Relaxed surfaces of Hf9N18Zn8 (P3m1)

Miller indices refer to the conventional cell with roughly a = 9.8 Å, c = 5.3 Å. A slab's termination, or an adsorbate's site, needn't be the most stable one. Unless it was free, the lattice is the bulk crystal's, which may come from another functional.

A (20-21) slab (36 Hf, 72 N and 32 Zn atoms), relaxed in r2SCAN with the first 47 atoms held:
140
Lattice="9.7438 0 0 4.8719 13.51 0 0 0 27.2527" pbc="T T F"
N 9.744 8.919 11.833
N 3.253 6.001 11.903
N 6.491 6.001 11.903
N 3.253 9.007 11.927
N 6.491 9.007 11.927
Zn 4.872 4.624 11.999
Zn 8.166 4.671 11.977
Zn 11.322 4.671 11.977
Hf 8.173 7.633 11.964
Hf 11.314 7.633 11.964
Hf 4.872 7.66 12.017
N 9.744 6.008 12.054
N 3.262 1.394 12.999
N 6.482 1.394 12.999
N 9.744 1.429 13.045
N 4.872 11.922 13.032
N 8.019 11.993 13.016
N 11.469 11.993 13.016
Zn 6.559 10.529 13.099
Zn 12.929 10.529 13.099
Hf 9.744 13.451 13.135
Hf 1.633 0.067 13.163
Hf 8.111 0.067 13.163
N 4.872 4.249 14.093
N 1.623 4.287 14.131
N 8.121 4.287 14.131
N 4.872 7.239 14.09
N 8.101 7.265 14.104
N 11.387 7.265 14.104
Zn 9.744 2.93 14.246
Hf 3.242 5.897 14.222
Hf 6.502 5.897 14.222
Hf 9.744 5.953 14.249
Zn 3.265 2.846 14.259
Zn 6.478 2.846 14.259
N 9.744 13.039 15.127
N 6.491 10.121 15.198
N 12.997 10.121 15.198
N 6.491 13.126 15.222
N 12.997 13.126 15.222
Zn 4.872 8.744 15.294
Zn 8.166 8.791 15.272
Zn 11.322 8.791 15.272
N 9.744 10.127 15.349
Hf 4.872 11.78 15.312
Hf 8.173 11.752 15.259
Hf 11.314 11.752 15.259
N 6.48 9.526 7.546
N 9.744 9.473 7.509
N 13.007 9.526 7.546
N 6.514 12.457 7.516
N 9.744 12.455 7.502
N 12.974 12.457 7.516
N 9.744 3.09 7.66
Zn 8.094 8.366 7.736
Zn 11.394 8.366 7.736
Hf 8.135 11.222 7.653
Hf 11.353 11.222 7.653
Hf 4.872 11.255 7.671
Zn 4.872 8.38 7.763
Zn 4.872 0.632 8.34
N 9.744 2.06 8.371
N 3.296 1.945 8.61
N 6.447 1.945 8.61
N 3.237 4.874 8.582
N 6.507 4.874 8.582
Zn 1.916 0.373 8.686
Zn 7.828 0.373 8.686
Hf 1.923 3.422 8.703
Hf 7.82 3.422 8.703
Hf 4.872 3.653 8.818
Zn 3.203 6.428 9.729
Zn 6.541 6.428 9.729
N 4.872 7.806 9.715
N 8.013 7.885 9.697
N 11.475 7.885 9.697
N 8.141 10.82 9.683
N 11.347 10.82 9.683
N 4.872 10.865 9.691
Hf 9.744 9.344 9.865
Hf 6.511 9.506 9.915
Hf 12.977 9.506 9.915
N 1.607 3.168 10.702
N 8.137 3.168 10.702
N 1.588 0.244 10.778
N 4.872 0.19 10.826
N 8.155 0.244 10.778
N 4.872 3.143 10.791
Zn 4.872 12.323 10.946
Hf 3.282 1.725 10.965
Hf 6.462 1.725 10.965
Hf 9.744 1.786 11.039
Zn 8.205 12.205 10.999
Zn 11.283 12.205 10.999
Zn 1.712 1.147 16.327
Zn 8.032 1.147 16.327
N 9.744 2.541 16.349
N 3.162 2.606 16.341
N 6.582 2.606 16.341
N 3.251 5.511 16.293
N 6.493 5.511 16.293
N 9.744 5.53 16.345
Hf 4.872 4.125 16.436
Hf 1.636 4.218 16.435
Hf 8.108 4.218 16.435
Zn 3.239 7.018 17.448
Zn 6.505 7.018 17.448
Zn 9.744 7.101 17.422
N 4.872 8.359 17.416
N 8.122 8.429 17.44
N 11.365 8.429 17.44
N 4.872 11.394 17.421
N 8.097 11.429 17.437
N 11.391 11.429 17.437
Hf 6.503 10.083 17.599
Hf 12.984 10.083 17.599
Hf 9.744 10.155 17.595
Zn 4.872 13.064 18.31
Zn 8.214 13.094 18.334
Zn 11.273 13.094 18.334
N 1.619 0.778 18.419
N 8.125 0.778 18.419
Hf 3.314 2.32 18.387
Hf 6.43 2.32 18.387
Hf 9.744 2.305 18.406
N 4.872 3.638 18.422
N 1.613 3.695 18.579
N 8.131 3.695 18.579
N 4.872 0.8 18.662
Zn 8.073 5.415 19.387
Zn 11.415 5.415 19.387
N 9.744 6.617 19.517
N 3.149 6.706 19.517
N 6.595 6.706 19.517
Hf 4.872 8.078 19.507
Hf 8.125 8.236 19.547
Hf 11.363 8.236 19.547
N 6.469 9.471 19.573
N 9.744 9.534 19.625
N 13.018 9.471 19.573

A (11-20) slab (27 Hf, 54 N and 24 Zn atoms), relaxed in r2SCAN with the first 35 atoms held:
105
Lattice="5.2752 0 0 0 16.8768 0 0 0 28.0454" pbc="T T F"
Hf 5.224 0.907 12.372
N 0.998 2.807 12.445
Zn 2.919 2.766 12.38
N 3.965 4.689 12.424
Hf 0.064 6.568 12.434
N 0.998 8.458 12.421
N 3.911 10.316 12.421
Hf 0.003 12.192 12.431
N 0.998 14.05 12.411
Zn 2.919 14.127 12.408
Zn 2.919 8.422 12.489
N 4.011 15.881 12.526
N 4.011 7.443 13.949
Hf 0.003 3.754 14.044
N 0.998 11.246 14.03
Hf 0.064 15.007 14.041
Zn 2.919 16.861 13.986
N 0.998 0.019 14.054
N 3.911 1.878 14.054
N 0.998 5.612 14.064
Zn 2.919 5.688 14.067
Hf 5.224 9.345 14.103
Zn 2.919 11.205 14.095
N 3.965 13.127 14.051
Hf 0.003 0.931 15.673
N 0.968 2.813 15.673
Zn 2.896 2.813 15.673
N 3.911 4.682 15.673
Hf 5.224 6.625 15.673
N 0.871 8.438 15.673
N 4.011 10.43 15.673
Hf 0.064 12.179 15.673
N 1.054 14.064 15.673
Zn 2.977 14.064 15.673
N 3.965 15.938 15.673
Zn 2.449 6.428 7.396
Zn 2.407 12.086 7.422
Zn 2.421 0.816 7.468
N 0.877 5.478 7.477
N 0.843 11.125 7.494
N 0.856 16.758 7.49
N 3.83 13.255 7.649
N 3.801 2.035 7.686
N 3.821 7.652 7.663
Hf 5.112 14.988 7.703
Hf 5.07 3.742 7.762
Hf 5.024 9.401 7.765
Hf 5.183 6.523 9.044
Hf 5.082 0.862 9.138
N 0.921 2.793 9.121
N 0.893 8.45 9.12
Hf 5.136 12.17 9.092
N 0.918 14.031 9.115
N 4.006 15.858 9.118
N 3.979 4.681 9.215
N 3.924 10.296 9.228
Zn 2.839 2.88 9.35
Zn 2.815 8.52 9.298
Zn 2.818 14.243 9.283
N 0.998 5.663 10.739
N 0.819 0.015 10.768
N 3.982 2.001 10.843
Zn 2.918 5.67 10.848
N 3.91 7.504 10.822
N 0.932 11.262 10.774
N 3.876 13.119 10.822
Hf 5.208 15.066 10.847
Hf 0.054 3.753 10.851
Hf 5.257 9.382 10.869
Zn 2.85 11.302 10.858
Zn 2.785 5.974 17.006
Hf 0.018 3.835 17.229
Hf 5.207 9.361 17.192
Zn 2.867 11.201 17.181
Hf 5.258 14.942 17.229
Zn 2.853 16.83 17.204
N 0.969 5.613 17.347
N 3.922 13.167 17.31
N 0.948 0.03 17.382
N 3.878 1.846 17.389
N 4 7.425 17.44
N 0.959 11.29 17.394
Zn 2.813 3.142 18.629
Zn 2.732 14.1 18.712
Hf 5.108 0.927 18.804
Zn 2.85 8.519 18.805
N 3.856 15.938 18.807
N 1.015 2.74 18.896
N 3.939 10.32 18.932
N 0.941 8.411 19.015
Hf 5.153 12.132 19.038
N 4.088 4.519 19.107
Hf 5.208 6.548 19.075
N 0.837 14.17 19.098
Hf 4.797 15.03 20.339
Hf 0.095 3.703 20.419
Hf 5.084 9.393 20.356
N 3.715 13.354 20.429
N 3.93 7.632 20.506
N 1.08 5.374 20.608
Zn 2.598 6.381 20.714
N 0.819 11.161 20.653
Zn 2.38 12.1 20.711
N 5.146 0.29 21.049
N 5.014 1.503 21.088

A (10-10) slab (18 Hf, 36 N and 16 Zn atoms), relaxed in r2SCAN with the first 32 atoms held:
70
Lattice="5.2752 0 0 0 9.7438 0 0 0 31.1023" pbc="T T F"
N 3.965 0 12.233
N 4.011 3.147 12.176
N 4.011 6.597 12.176
N 0.998 1.619 13.191
Zn 2.919 1.687 13.156
N 0.871 4.872 13.172
N 0.998 8.125 13.191
Zn 2.919 8.057 13.156
Hf 0.003 0 14.103
Hf 5.224 3.302 14.079
Hf 5.224 6.442 14.079
N 3.911 1.619 15.05
N 3.911 8.125 15.05
N 4.011 4.872 15.164
Zn 2.919 3.294 15.938
Zn 2.919 6.45 15.938
N 0.968 0 15.985
Zn 2.896 0 15.985
N 0.998 3.229 15.98
N 0.998 6.515 15.98
Hf 0.003 1.63 16.926
Hf 0.064 4.872 16.912
Hf 0.003 8.114 16.926
N 3.911 0 17.855
N 3.965 3.249 17.861
N 3.965 6.495 17.861
N 0.998 1.61 18.784
N 1.054 4.872 18.798
Zn 2.977 4.872 18.798
N 0.998 8.134 18.784
Zn 2.919 1.607 18.86
Zn 2.919 8.137 18.86
N 0.773 1.64 7.518
N 0.731 4.872 7.528
N 0.773 8.104 7.518
Zn 2.449 1.645 8.158
Zn 2.409 4.872 8.171
Zn 2.449 8.098 8.158
Hf 5.26 0 8.478
Hf 5.223 3.244 8.503
Hf 5.223 6.5 8.503
N 3.844 1.606 9.36
N 3.798 4.872 9.389
N 3.844 8.138 9.36
N 0.982 0 10.249
N 0.945 3.255 10.276
N 0.945 6.489 10.276
Zn 2.913 0 10.506
Zn 2.839 3.298 10.605
Zn 2.839 6.446 10.605
Hf 0.053 1.627 11.377
Hf 5.191 4.872 11.432
Hf 0.053 8.117 11.377
Hf 5.174 0 19.726
Hf 0.048 3.269 19.693
Hf 0.048 6.475 19.693
N 4.007 1.661 20.631
N 3.906 4.872 20.616
N 4.007 8.083 20.631
Zn 2.773 3.148 21.606
N 0.902 3.322 21.638
N 0.902 6.422 21.638
Zn 2.773 6.595 21.606
N 0.858 0 21.75
Hf 5.06 1.879 22.437
Hf 5.06 7.865 22.437
Hf 4.796 4.872 22.511
N 0.748 0 23.014
N 3.88 3.199 23.275
N 3.88 6.545 23.275

A (21-31) slab (36 Hf, 72 N and 32 Zn atoms), relaxed in r2SCAN with the first 55 atoms held:
140
Lattice="11.0802 0 0 0.7387 14.3426 0 0 0 26.2466" pbc="T T F"
N 8.367 3.655 11.131
N 1.2 8.411 11.131
Zn 5.025 8.558 11.18
N 5.149 13.204 11.163
Zn 1.029 3.737 11.286
N 11.169 5.653 11.436
N 4.025 10.431 11.444
N 7.188 1.013 11.473
Hf 10.387 7.799 11.849
Hf 3.251 12.583 11.839
Hf 6.489 3.055 11.878
N 9.455 9.679 12.047
N 1.563 0.108 12.07
Zn 5.385 0.222 12.109
N 5.525 4.942 12.085
Zn 2.117 9.782 12.128
Zn 9.284 4.974 12.186
N 4.399 2.158 12.377
N 8.338 6.938 12.379
N 1.177 11.677 12.351
Hf 11.402 13.83 12.716
Hf 3.618 4.312 12.792
Hf 7.565 9.098 12.778
N 9.722 1.281 12.9
N 2.63 6.166 12.959
N 6.565 10.944 12.967
Zn 10.312 11.094 13.025
Zn 2.417 1.521 13.054
Zn 6.44 6.309 13.08
N 1.654 3.436 13.236
N 5.483 8.188 13.288
N 9.444 12.934 13.406
Hf 7.902 0.696 13.596
Hf 0.714 5.443 13.686
Hf 4.685 10.295 13.665
N 6.922 2.613 13.893
N 10.879 7.406 13.861
N 3.711 12.163 13.86
Zn 7.536 12.309 13.909
Zn 3.541 7.488 14.015
N 9.7 4.764 14.202
N 2.601 9.404 14.165
N 6.536 14.182 14.173
Hf 5.024 1.992 14.568
Hf 9.001 6.806 14.607
Hf 1.818 11.55 14.578
N 4.075 3.859 14.8
Zn 7.896 3.973 14.838
N 8.037 8.693 14.815
N 0.886 13.43 14.776
Zn 0.715 8.725 14.915
Zn 4.629 13.533 14.858
N 2.95 1.086 15.08
N 6.911 5.909 15.106
N 10.849 10.689 15.108
N 11.147 2.077 4.872
N 10.947 2.323 5.92
N 9.164 13.141 7.394
N 4.153 5.524 7.96
Hf 10.382 2.778 8.209
Hf 7.396 12.56 8.183
Hf 3.321 7.39 8.272
N 2.605 9.301 8.296
N 9.758 4.58 8.371
N 6.383 14.28 8.451
Zn 2.512 4.811 8.694
Zn 9.931 14.095 8.742
N 8.678 1.884 8.761
N 1.499 6.637 8.817
N 5.363 11.594 8.762
Zn 6.62 1.388 9.188
Hf 7.85 4.137 9.209
Hf 0.722 8.876 9.18
Zn 3.718 10.555 9.175
Hf 4.686 13.396 9.188
Zn 10.583 6.099 9.275
N 7.007 5.919 9.382
N 10.901 10.661 9.391
N 2.637 13.032 9.614
N 5.875 3.227 9.675
N 9.801 8.002 9.656
N 0.389 2.448 9.866
Hf 5.146 5.398 9.886
N 7.951 11.817 9.939
Hf 9.074 10.062 10.066
Zn 0.77 12.095 10.135
Hf 0.996 0.466 10.179
N 4.021 7.217 10.186
Zn 7.841 7.407 10.196
Zn 4.096 2.735 10.408
N 10.972 14.066 10.453
N 2.925 4.32 10.577
N 6.943 9.199 10.66
Hf 6.179 11.204 10.829
Hf 9.112 1.657 10.981
Hf 2.117 6.55 10.999
Hf 2.048 3.295 15.438
Hf 6.137 8.201 15.542
Zn 0.924 0.563 15.626
Zn 4.949 5.358 15.566
Zn 8.974 10.073 15.625
Hf 10.05 12.92 15.554
N 1.093 5.017 15.657
N 5.101 9.953 15.729
N 8.279 0.358 15.79
N 4.152 7.168 16.023
Hf 10.283 4.366 16.126
N 7.974 11.959 16.075
N 0.179 2.37 16.232
Hf 7.077 13.98 16.185
N 5.486 1.546 16.647
Hf 3.112 9.148 16.593
N 9.448 6.274 16.68
N 2.257 11.135 16.655
N 8.307 3.631 16.848
N 5.083 13.238 16.841
N 1.109 8.547 16.907
Zn 5.842 11.355 16.869
Zn 9.066 1.747 17.022
Hf 3.501 0.853 17.08
Hf 7.483 5.71 17.1
Hf 11.375 10.466 17.136
Zn 6.498 3.043 17.255
Zn 10.384 7.831 17.267
Zn 3.126 12.654 17.293
N 6.56 7.509 17.518
N 9.452 9.582 17.615
N 1.617 0.054 17.681
N 2.628 2.73 17.73
N 5.541 4.828 17.832
N 10.35 12.296 17.75
Zn 4.014 3.838 17.98
Hf 4.743 6.924 17.956
Hf 8.463 11.237 18.018
Hf 0.721 1.766 18.113
N 3.871 8.683 18.478
Zn 10.624 13.92 18.54
N 6.601 11.024 18.734
N 9.926 1.374 18.801
Zn 5.302 9.768 18.895
